Relaxed structures from a DFT study of Al(C2H5)F2 adsorbed on Al-terminated Al3Ta(110)

They can include metastable forms and reference structures, such as a clean host or a free molecule. Learned potentials proposed many of the starting structures, and made any amorphous part.

A slab (Al67C2F2H5Ta18), relaxed in rev-vdW-DF2 with the first 48 atoms held:
94
Lattice="10.8783 0 0 -2.7196 12.8247 0 0 0 27.5" pbc="T T F"
Al 1.36 2.138 6
Al 4.079 2.138 6
Al 6.799 2.138 6
Al 9.518 2.138 6
Al -1.36 6.412 6
Al 1.36 6.412 6
Al 4.079 6.412 6
Al 6.799 6.412 6
Al -1.36 10.687 6
Al 1.36 10.687 6
Al 4.079 10.687 6
Al 6.799 10.687 6
Al 0 0 7.36
Ta 2.72 0 7.36
Al 5.439 0 7.36
Ta 8.159 0 7.36
Ta 0 4.275 7.36
Al 2.72 4.275 7.36
Ta 5.439 4.275 7.36
Al 8.159 4.275 7.36
Al 0 8.55 7.36
Ta 2.72 8.55 7.36
Al 5.439 8.55 7.36
Ta 8.159 8.55 7.36
Al 1.36 2.138 8.72
Al 4.079 2.138 8.72
Al 6.799 2.138 8.72
Al 9.518 2.138 8.72
Al -1.36 6.412 8.72
Al 1.36 6.412 8.72
Al 4.079 6.412 8.72
Al 6.799 6.412 8.72
Al -1.36 10.687 8.72
Al 1.36 10.687 8.72
Al 4.079 10.687 8.72
Al 6.799 10.687 8.72
Ta 0 0 10.079
Al 2.72 0 10.079
Ta 5.439 0 10.079
Al 8.159 0 10.079
Al 0 4.275 10.079
Ta 2.72 4.275 10.079
Al 5.439 4.275 10.079
Ta 8.159 4.275 10.079
Ta 0 8.55 10.079
Al 2.72 8.55 10.079
Ta 5.439 8.55 10.079
Al 8.159 8.55 10.079
Al 1.361 2.135 11.44
Al 4.079 2.136 11.384
Al 6.803 2.142 11.403
Al 9.523 2.142 11.402
Al -1.361 6.416 11.419
Al 1.358 6.407 11.42
Al 4.077 6.41 11.412
Al 6.797 6.416 11.413
Al -1.359 10.689 11.437
Al 1.359 10.688 11.388
Al 4.082 10.684 11.412
Al 6.802 10.684 11.398
Ta 8.166 0.002 12.775
Ta -0.005 4.257 12.803
Ta 5.437 4.277 12.786
Ta 2.715 8.545 12.788
Ta 8.152 8.566 12.8
Ta 0.024 12.823 12.811
Al 0.007 0 12.962
Al 5.469 0 12.962
Al 2.71 4.254 13.04
Al 8.154 4.288 12.999
Al 5.429 8.542 12.998
Al -0.009 8.565 13.043
Al 4.117 2.14 13.98
Al 6.807 2.142 14.036
Al 9.486 2.144 14.023
Al 1.397 10.686 13.99
Al 6.758 10.678 14.018
Al -1.36 6.412 14.06
Al 1.352 6.405 14.058
Al 4.075 6.407 14.051
Al 6.802 6.423 14.053
Al 4.081 10.689 14.052
Al 1.32 2.133 14.17
Al -1.411 10.681 14.158
Al -0.176 12.796 15.622
F 1.439 1.44 15.931
F -1.349 11.376 15.912
H 5.687 0.413 16.357
H 4.801 1.754 17.113
C 5.021 0.676 17.197
C 1.023 12.654 17.181
H 1.286 11.585 17.298
H 3.118 0.069 18.063
H 5.606 0.541 18.122

A slab (Al67C2F2H5Ta18), relaxed in rev-vdW-DF2 with the first 48 atoms held:
94
Lattice="10.8783 0 0 -2.7196 12.8247 0 0 0 27.5" pbc="T T F"
Al 1.36 2.138 6
Al 4.079 2.138 6
Al 6.799 2.138 6
Al 9.518 2.138 6
Al -1.36 6.412 6
Al 1.36 6.412 6
Al 4.079 6.412 6
Al 6.799 6.412 6
Al -1.36 10.687 6
Al 1.36 10.687 6
Al 4.079 10.687 6
Al 6.799 10.687 6
Al 0 0 7.36
Ta 2.72 0 7.36
Al 5.439 0 7.36
Ta 8.159 0 7.36
Ta 0 4.275 7.36
Al 2.72 4.275 7.36
Ta 5.439 4.275 7.36
Al 8.159 4.275 7.36
Al 0 8.55 7.36
Ta 2.72 8.55 7.36
Al 5.439 8.55 7.36
Ta 8.159 8.55 7.36
Al 1.36 2.138 8.72
Al 4.079 2.138 8.72
Al 6.799 2.138 8.72
Al 9.518 2.138 8.72
Al -1.36 6.412 8.72
Al 1.36 6.412 8.72
Al 4.079 6.412 8.72
Al 6.799 6.412 8.72
Al -1.36 10.687 8.72
Al 1.36 10.687 8.72
Al 4.079 10.687 8.72
Al 6.799 10.687 8.72
Ta 0 0 10.079
Al 2.72 0 10.079
Ta 5.439 0 10.079
Al 8.159 0 10.079
Al 0 4.275 10.079
Ta 2.72 4.275 10.079
Al 5.439 4.275 10.079
Ta 8.159 4.275 10.079
Ta 0 8.55 10.079
Al 2.72 8.55 10.079
Ta 5.439 8.55 10.079
Al 8.159 8.55 10.079
Al 1.357 2.142 11.421
Al 4.077 2.134 11.397
Al 6.8 2.134 11.394
Al 9.521 2.142 11.419
Al 1.362 6.41 11.399
Al 4.08 6.416 11.414
Al 6.799 6.416 11.416
Al 9.517 6.41 11.403
Al -1.362 10.69 11.418
Al 1.36 10.684 11.412
Al 4.079 10.682 11.411
Al 6.8 10.688 11.414
Ta 2.723 0.011 12.787
Ta 8.153 0.007 12.784
Ta -0.001 4.26 12.842
Ta 5.44 4.277 12.778
Ta 2.72 8.55 12.786
Ta 8.158 8.555 12.794
Al 0.001 0.04 13.029
Al 2.732 4.258 12.982
Al 8.146 4.258 12.979
Al 0 8.56 13.022
Al 5.439 8.553 13.01
Al 2.718 12.804 12.982
Al 4.118 2.119 14.015
Al 6.757 2.117 14.011
Al 1.378 6.424 14.018
Al 9.5 6.422 14.019
Al 4.08 10.691 14.049
Al 1.448 2.115 14.121
Al 9.425 2.103 14.112
Al 4.085 6.413 14.051
Al 6.792 6.41 14.055
Al -1.358 10.701 14.055
Al 1.356 10.693 14.053
Al 6.797 10.7 14.052
Al -0.029 3.923 15.657
F 1.295 2.632 15.913
F 9.563 2.599 15.909
H 0.897 6.869 16.573
C -0.082 5.031 17.284
H -1.091 5.474 17.375
H 2.004 5.721 17.355
C 0.982 6.13 17.395
H 0.01 4.33 18.134
H 0.898 6.711 18.328

A slab (Al67C2F2H5Ta18), relaxed in rev-vdW-DF2 with the first 48 atoms held:
94
Lattice="10.8783 0 0 -2.7196 12.8247 0 0 0 27.5" pbc="T T F"
Al 1.36 2.138 6
Al 4.079 2.138 6
Al 6.799 2.138 6
Al 9.518 2.138 6
Al -1.36 6.412 6
Al 1.36 6.412 6
Al 4.079 6.412 6
Al 6.799 6.412 6
Al -1.36 10.687 6
Al 1.36 10.687 6
Al 4.079 10.687 6
Al 6.799 10.687 6
Al 0 0 7.36
Ta 2.72 0 7.36
Al 5.439 0 7.36
Ta 8.159 0 7.36
Ta 0 4.275 7.36
Al 2.72 4.275 7.36
Ta 5.439 4.275 7.36
Al 8.159 4.275 7.36
Al 0 8.55 7.36
Ta 2.72 8.55 7.36
Al 5.439 8.55 7.36
Ta 8.159 8.55 7.36
Al 1.36 2.138 8.72
Al 4.079 2.138 8.72
Al 6.799 2.138 8.72
Al 9.518 2.138 8.72
Al -1.36 6.412 8.72
Al 1.36 6.412 8.72
Al 4.079 6.412 8.72
Al 6.799 6.412 8.72
Al -1.36 10.687 8.72
Al 1.36 10.687 8.72
Al 4.079 10.687 8.72
Al 6.799 10.687 8.72
Ta 0 0 10.079
Al 2.72 0 10.079
Ta 5.439 0 10.079
Al 8.159 0 10.079
Al 0 4.275 10.079
Ta 2.72 4.275 10.079
Al 5.439 4.275 10.079
Ta 8.159 4.275 10.079
Ta 0 8.55 10.079
Al 2.72 8.55 10.079
Ta 5.439 8.55 10.079
Al 8.159 8.55 10.079
Al 1.361 2.138 11.414
Al 4.077 2.14 11.418
Al 6.8 2.134 11.412
Al 9.518 2.132 11.411
Al -1.359 6.408 11.394
Al 1.363 6.417 11.419
Al 4.077 6.417 11.421
Al 6.797 6.409 11.397
Al -1.359 10.691 11.416
Al 1.358 10.684 11.403
Al 4.082 10.685 11.399
Al 6.8 10.691 11.414
Ta 2.719 0.005 12.794
Ta 8.16 0 12.786
Ta -0.005 4.282 12.784
Ta 5.443 4.285 12.787
Ta 2.719 8.535 12.842
Ta 8.16 8.552 12.778
Al 0.001 0.003 13.011
Al 5.44 0.011 13.022
Al 2.721 4.314 13.029
Al 8.157 4.254 12.982
Al -0.013 8.533 12.979
Al 5.452 8.533 12.982
Al 9.519 2.142 14.049
Al 6.838 6.394 14.015
Al 9.477 6.392 14.011
Al 1.342 10.697 14.02
Al 4.098 10.698 14.018
Al 1.358 2.15 14.052
Al 6.796 2.143 14.053
Al 4.081 2.151 14.055
Al 1.267 6.378 14.112
Al 4.169 6.39 14.121
Al -1.366 10.685 14.055
Al 6.805 10.688 14.05
Al 2.692 8.198 15.657
F 1.404 6.875 15.908
F 4.015 6.906 15.913
H 3.67 11.124 16.583
C 2.644 9.307 17.283
H 1.644 9.772 17.363
H 4.744 9.95 17.372
C 3.731 10.381 17.404
H 2.712 8.605 18.135
H 3.652 10.963 18.337

A slab (Al67C2F2H5Ta18), relaxed in rev-vdW-DF2 with the first 48 atoms held:
94
Lattice="10.8783 0 0 -2.7196 12.8247 0 0 0 27.5" pbc="T T F"
Al 1.36 2.138 6
Al 4.079 2.138 6
Al 6.799 2.138 6
Al 9.518 2.138 6
Al -1.36 6.412 6
Al 1.36 6.412 6
Al 4.079 6.412 6
Al 6.799 6.412 6
Al -1.36 10.687 6
Al 1.36 10.687 6
Al 4.079 10.687 6
Al 6.799 10.687 6
Al 0 0 7.36
Ta 2.72 0 7.36
Al 5.439 0 7.36
Ta 8.159 0 7.36
Ta 0 4.275 7.36
Al 2.72 4.275 7.36
Ta 5.439 4.275 7.36
Al 8.159 4.275 7.36
Al 0 8.55 7.36
Ta 2.72 8.55 7.36
Al 5.439 8.55 7.36
Ta 8.159 8.55 7.36
Al 1.36 2.138 8.72
Al 4.079 2.138 8.72
Al 6.799 2.138 8.72
Al 9.518 2.138 8.72
Al -1.36 6.412 8.72
Al 1.36 6.412 8.72
Al 4.079 6.412 8.72
Al 6.799 6.412 8.72
Al -1.36 10.687 8.72
Al 1.36 10.687 8.72
Al 4.079 10.687 8.72
Al 6.799 10.687 8.72
Ta 0 0 10.079
Al 2.72 0 10.079
Ta 5.439 0 10.079
Al 8.159 0 10.079
Al 0 4.275 10.079
Ta 2.72 4.275 10.079
Al 5.439 4.275 10.079
Ta 8.159 4.275 10.079
Ta 0 8.55 10.079
Al 2.72 8.55 10.079
Ta 5.439 8.55 10.079
Al 8.159 8.55 10.079
Al 1.359 2.14 11.44
Al 4.075 2.133 11.402
Al 6.795 2.133 11.403
Al 9.519 2.139 11.384
Al -1.359 6.412 11.388
Al 1.358 6.41 11.437
Al 4.076 6.416 11.398
Al 6.797 6.415 11.412
Al -1.358 10.692 11.42
Al 1.361 10.684 11.419
Al 4.081 10.684 11.413
Al 6.801 10.69 11.412
Ta 2.724 0.018 12.803
Ta -0.024 4.277 12.811
Ta 5.432 4.272 12.775
Ta 2.726 8.533 12.8
Ta 8.164 8.555 12.788
Ta 5.441 12.822 12.786
Al 0.009 0.021 13.04
Al 2.712 4.275 12.962
Al 8.129 4.275 12.963
Al 0.009 8.535 13.043
Al 5.449 8.558 12.998
Al 2.725 12.811 12.999
Al 4.113 2.13 14.023
Al 6.791 2.133 14.036
Al 9.481 2.135 13.98
Al 4.12 6.422 14.018
Al 9.482 6.414 13.99
Al 6.797 6.411 14.053
Al -1.352 10.695 14.058
Al 1.36 10.687 14.06
Al 4.076 10.677 14.053
Al 6.803 10.693 14.051
Al 1.4 2.142 14.169
Al 1.411 6.42 14.158
Al 0.178 4.302 15.623
F 1.284 2.834 15.931
F 1.347 5.726 15.912
H 7.932 3.765 16.392
H 8.88 2.467 17.15
C 8.619 3.536 17.226
C 9.861 4.434 17.186
H 9.557 5.493 17.286
H -0.377 4.234 18.066
H 8.04 3.657 18.157

A slab (Al67C2F2H5Ta18), relaxed in rev-vdW-DF2 with the first 48 atoms held:
94
Lattice="10.8783 0 0 -2.7196 12.8247 0 0 0 27.5" pbc="T T F"
Al 1.36 2.138 6
Al 4.079 2.138 6
Al 6.799 2.138 6
Al 9.518 2.138 6
Al -1.36 6.412 6
Al 1.36 6.412 6
Al 4.079 6.412 6
Al 6.799 6.412 6
Al -1.36 10.687 6
Al 1.36 10.687 6
Al 4.079 10.687 6
Al 6.799 10.687 6
Al 0 0 7.36
Ta 2.72 0 7.36
Al 5.439 0 7.36
Ta 8.159 0 7.36
Ta 0 4.275 7.36
Al 2.72 4.275 7.36
Ta 5.439 4.275 7.36
Al 8.159 4.275 7.36
Al 0 8.55 7.36
Ta 2.72 8.55 7.36
Al 5.439 8.55 7.36
Ta 8.159 8.55 7.36
Al 1.36 2.138 8.72
Al 4.079 2.138 8.72
Al 6.799 2.138 8.72
Al 9.518 2.138 8.72
Al -1.36 6.412 8.72
Al 1.36 6.412 8.72
Al 4.079 6.412 8.72
Al 6.799 6.412 8.72
Al -1.36 10.687 8.72
Al 1.36 10.687 8.72
Al 4.079 10.687 8.72
Al 6.799 10.687 8.72
Ta 0 0 10.079
Al 2.72 0 10.079
Ta 5.439 0 10.079
Al 8.159 0 10.079
Al 0 4.275 10.079
Ta 2.72 4.275 10.079
Al 5.439 4.275 10.079
Ta 8.159 4.275 10.079
Ta 0 8.55 10.079
Al 2.72 8.55 10.079
Ta 5.439 8.55 10.079
Al 8.159 8.55 10.079
Al 1.361 2.134 11.412
Al 4.079 2.132 11.411
Al 6.8 2.138 11.415
Al 9.516 2.14 11.417
Al 1.358 6.409 11.396
Al 4.08 6.408 11.395
Al 6.802 6.416 11.42
Al 9.516 6.417 11.419
Al -1.358 10.685 11.403
Al 1.36 10.691 11.414
Al 4.08 10.69 11.416
Al 6.797 10.685 11.402
Ta 2.72 0.001 12.789
Ta 8.158 0.005 12.794
Ta 0.004 4.285 12.786
Ta 5.434 4.282 12.786
Ta 8.158 8.533 12.834
Ta 2.721 8.552 12.777
Al 0 0.01 13.023
Al 5.439 0.002 13.012
Al 2.719 4.255 12.982
Al 8.159 4.315 13.029
Al 0.012 8.534 12.979
Al 5.427 8.534 12.978
Al 4.081 2.143 14.05
Al 1.4 6.394 14.014
Al 4.04 6.393 14.013
Al -1.343 10.696 14.021
Al 6.784 10.696 14.022
Al 1.356 2.145 14.052
Al 6.798 2.149 14.052
Al 9.52 2.15 14.055
Al -1.27 6.386 14.116
Al 6.709 6.384 14.117
Al 1.364 10.684 14.054
Al 4.073 10.684 14.055
Al 8.159 8.21 15.645
F -1.418 6.896 15.908
F 6.856 6.898 15.908
C 8.162 9.346 17.25
H -1.842 10.023 17.2
H 7.282 10.017 17.208
C 8.17 8.561 18.573
H 7.288 7.907 18.656
H 9.058 7.916 18.651
H 8.169 9.227 19.45
